Relaxed structures: P63mc ZnO(10-10) on R-3 ZnPdF6(01-12)

3 cells of ZnO(10-10) on 2 of ZnPdF6(01-12), with [0001] along [01-1-1]; the film is strained by +2.8% and +0.3% in the plane and −1.6% along its normal. The learned potential PET-MAD placed the film on the substrate, for up to three pairs of terminations. DFT then relaxed up to 6 Å on each side of the interface, with the rest of the substrate held and the rest of the film rigid, and the same atoms of each slab alone.

The strained slab of P63mc ZnO(10-10) alone (48 O and 48 Zn atoms), relaxed in r2SCAN+rVV10:
96
Lattice="0 5.3466 0 -9.7287 0 0 0 0 33.6" pbc="T T F"
O -8.623 5.332 6.776
O -5.38 5.333 6.777
O -2.136 5.333 6.777
Zn -8.624 3.514 7.073
Zn -5.38 3.514 7.074
Zn -2.137 3.514 7.074
Zn -7.001 0.66 7.521
Zn -3.758 0.66 7.521
Zn -0.515 0.661 7.521
O -7.001 2.645 7.623
O -3.758 2.645 7.623
O -0.516 2.645 7.623
Zn -7.001 3.345 9.531
Zn -3.758 3.345 9.531
Zn -0.516 3.346 9.531
O -7 5.314 9.469
O -3.757 5.315 9.469
O -0.514 5.315 9.468
Zn -8.622 0.637 10.348
Zn -5.379 0.637 10.348
Zn -2.135 0.637 10.348
O -8.622 2.631 10.366
O -5.379 2.631 10.367
O -2.136 2.632 10.367
Zn -8.622 3.329 12.214
Zn -5.379 3.329 12.214
Zn -2.136 3.329 12.214
O -8.622 5.316 12.22
O -5.379 5.316 12.22
O -2.136 5.316 12.22
Zn -7 0.656 13.12
Zn -3.757 0.656 13.12
Zn -0.514 0.656 13.12
O -7 2.644 13.114
O -3.757 2.644 13.114
O -0.515 2.644 13.114
Zn -7 3.329 14.968
Zn -3.757 3.329 14.968
Zn -0.515 3.329 14.968
O -7 5.316 14.974
O -3.757 5.316 14.974
O -0.514 5.316 14.974
Zn -8.622 0.656 15.874
Zn -5.379 0.656 15.874
Zn -2.136 0.656 15.874
O -8.622 2.644 15.868
O -5.379 2.644 15.868
O -2.136 2.644 15.868
Zn -8.622 3.329 17.722
Zn -5.379 3.329 17.722
Zn -2.136 3.329 17.722
O -8.622 5.316 17.728
O -5.379 5.316 17.728
O -2.136 5.316 17.728
Zn -7 0.656 18.628
Zn -3.757 0.656 18.628
Zn -0.514 0.656 18.628
O -7 2.644 18.622
O -3.757 2.644 18.622
O -0.515 2.644 18.622
Zn -7 3.329 20.476
Zn -3.757 3.329 20.476
Zn -0.515 3.329 20.476
O -7 5.316 20.482
O -3.757 5.316 20.482
O -0.514 5.316 20.482
Zn -8.622 0.656 21.382
Zn -5.379 0.656 21.382
Zn -2.136 0.656 21.382
O -8.622 2.644 21.376
O -5.379 2.644 21.376
O -2.136 2.644 21.376
Zn -8.623 3.311 23.249
Zn -5.38 3.311 23.249
Zn -2.137 3.311 23.249
O -8.624 5.304 23.228
O -5.382 5.304 23.228
O -2.139 5.304 23.228
Zn -7.003 0.672 24.065
Zn -3.761 0.672 24.065
Zn -0.518 0.672 24.065
O -7.002 2.64 24.128
O -3.759 2.64 24.128
O -0.516 2.64 24.128
O -7.005 5.314 25.971
O -3.762 5.314 25.971
O -0.519 5.314 25.971
Zn -7.002 3.33 26.078
Zn -3.759 3.33 26.078
Zn -0.516 3.33 26.078
Zn -8.626 0.837 26.522
Zn -5.383 0.837 26.522
Zn -2.14 0.837 26.522
O -8.624 2.655 26.824
O -5.381 2.655 26.824
O -2.138 2.655 26.824
